Relaxed crystal structures

LaScGe2O7 (C2), relaxed in HSE06:
{"group": "C2", "cell": {"a": 7.055, "b": 8.955, "c": 4.866, "beta": 100.44}, "sites": [["La", "2a", 0, 0, 0], ["Sc", "2a", 0, 0.6004, 0], ["Ge", "4c", 0.2224, 0.282, 0.4198], ["O", "2b", 0, 0.2136, 0.5], ["O", "4c", 0.1139, 0.7878, 0.2684], ["O", "4c", 0.1973, 0.4473, 0.2272], ["O", "4c", 0.2271, 0.6344, 0.791]]}

SrLa2Al2O7 (Cmmm), relaxed in HSE06:
{"group": "Cmmm", "cell": {"a": 5.328, "b": 20.039, "c": 5.324}, "sites": [["La", "2a", 0, 0, 0], ["La", "2c", 0.5, 0, 0.5], ["Sr", "4i", 0, 0.1832, 0], ["La", "4j", 0, 0.3192, 0.5], ["Al", "4i", 0, 0.4037, 0], ["Al", "4j", 0, 0.0948, 0.5], ["O", "2b", 0.5, 0, 0], ["O", "2d", 0, 0, 0.5], ["O", "4i", 0, 0.3072, 0], ["O", "4j", 0, 0.1976, 0.5], ["O", "16r", 0.2517, 0.0942, 0.2538]]}

NaLaO2 (R-3m), relaxed in HSE06:
{"group": "R-3m", "cell": {"a": 3.658, "c": 16.726}, "sites": [["Na", "3a", 0, 0, 0], ["La", "3b", 0, 0, 0.5], ["O", "6c", 0, 0, 0.239]]}
